Relaxed structures: Pm-3m ThRh3(100) on P4/mmm Sr2Nb5O9(001)

1 cell of ThRh3(100) on 1 of Sr2Nb5O9(001), with [001] along [100]; the film is strained by +1.1% and +1.1% in the plane and −1.0% along its normal. The learned potential PET-MAD placed the film on the substrate, for up to three pairs of terminations. DFT then relaxed up to 6 Å on each side of the interface, with the rest of the substrate held and the rest of the film rigid, and the same atoms of each slab alone.

The interface (5 Nb, 9 O, 9 Rh, 2 Sr and 3 Th atoms), relaxed in r2SCAN+rVV10:
28
Lattice="4.14 0 0 0 4.14 0 0 0 35.84" pbc="T T F"
O 2.045 2.054 6.813
Sr 0.017 0.004 7.15
Nb 2.071 2.069 8.762
O 4.137 2.071 8.76
O 2.075 4.136 8.76
O 2.061 2.063 10.716
Sr 0.005 0.003 10.945
O 4.137 2.07 12.644
O 2.069 4.139 12.644
Nb 2.067 2.069 12.835
Nb 2.068 0.001 14.79
Nb 4.138 2.07 14.79
O 4.138 4.139 14.835
O 4.138 2.07 16.907
O 2.069 4.14 16.907
Nb 2.068 2.07 17.006
Th 4.136 0 18.887
Rh 2.066 2.07 19.508
Rh 2.066 0 21.104
Rh 4.136 2.071 21.104
Th 4.135 0.001 23.133
Rh 2.066 2.07 23.185
Rh 4.136 2.073 25.147
Rh 2.065 4.139 25.146
Rh 2.065 2.072 27.12
Th 4.137 0.003 27.203
Rh 4.131 2.073 29.02
Rh 2.069 4.127 29.021

The strained slab of Pm-3m ThRh3(100) alone (9 Rh and 3 Th atoms), relaxed in r2SCAN+rVV10:
12
Lattice="4.14 0 0 0 4.14 0 0 0 23.04" pbc="T T F"
Th 4.132 0.007 6.572
Rh 2.062 2.073 6.747
Rh 2.062 0.004 8.56
Rh 4.132 2.075 8.56
Th 4.132 0.006 10.601
Rh 2.062 2.075 10.631
Rh 2.061 0.004 12.602
Rh 4.132 2.079 12.602
Rh 2.061 2.077 14.576
Th 4.133 0.009 14.659
Rh 4.127 2.078 16.476
Rh 2.065 4.132 16.477

The interface (5 Nb, 9 O, 9 Rh, 2 Sr and 3 Th atoms), relaxed in r2SCAN+rVV10:
28
Lattice="4.14 0 0 0 4.14 0 0 0 35.84" pbc="T T F"
O 2.045 2.054 6.77
Sr 0.017 0.004 7.107
Nb 2.071 2.069 8.72
O 4.137 2.071 8.717
O 2.075 4.136 8.717
O 2.061 2.063 10.674
Sr 0.005 0.003 10.902
O 2.069 0 12.592
O 4.138 2.071 12.592
Nb 2.068 2.07 12.809
Nb 2.069 0.001 14.767
O 4.139 0.002 14.789
Nb 0 2.072 14.767
O 2.069 0.005 16.775
O 4.139 2.073 16.775
Nb 2.07 2.076 17.278
Rh 2.07 0.005 19.007
Rh 4.139 2.078 19.007
Th 0 0.009 21.009
Rh 2.069 2.078 21.076
Rh 2.07 0.009 23.04
Rh 0 2.079 23.04
Rh 2.071 2.08 25.041
Th 4.139 0.01 25.056
Rh 2.072 0.004 27.096
Rh 0.002 2.08 27.095
Rh 2.074 2.071 28.93
Th 0.002 0.009 29.103

The strained slab of Pm-3m ThRh3(100) alone (9 Rh and 3 Th atoms), relaxed in r2SCAN+rVV10:
12
Lattice="4.14 0 0 0 4.14 0 0 0 23.04" pbc="T T F"
Rh 2.073 0.017 6.529
Rh 0 2.097 6.529
Th 0.003 0.028 8.376
Rh 2.072 2.097 8.496
Rh 2.072 0.027 10.436
Rh 0.002 2.097 10.436
Th 0.001 0.028 12.435
Rh 2.073 2.098 12.42
Rh 2.074 0.022 14.475
Rh 0.004 2.098 14.474
Rh 2.076 2.089 16.309
Th 0.004 0.027 16.482

The interface (5 Nb, 9 O, 9 Rh, 2 Sr and 3 Th atoms), relaxed in r2SCAN+rVV10:
28
Lattice="4.14 0 0 0 4.14 0 0 0 35.84" pbc="T T F"
O 2.065 0.003 6.645
O 0.001 2.073 6.647
Nb 2.075 2.077 6.766
Nb 0.001 2.069 8.705
Nb 2.073 4.134 8.706
O 0.001 4.139 8.829
Nb 2.072 2.071 10.745
O 2.07 0 10.895
O 0 2.07 10.895
Sr 0.001 4.14 12.641
O 2.073 2.074 12.817
O 2.074 0.003 14.751
O 0.004 2.073 14.751
Nb 2.074 2.072 14.755
Sr 0.004 0.002 16.468
O 2.074 2.075 16.736
Th 2.074 2.076 19.168
Rh 0.004 0.006 19.556
Rh 2.075 0.006 21.285
Rh 0.005 2.076 21.285
Rh 0.004 0.006 23.346
Th 2.075 2.077 23.301
Rh 2.075 0.009 25.313
Rh 0.004 2.075 25.312
Rh 0.004 0.008 27.286
Th 2.076 2.079 27.37
Rh 2.07 0.009 29.186
Rh 0.008 2.063 29.187
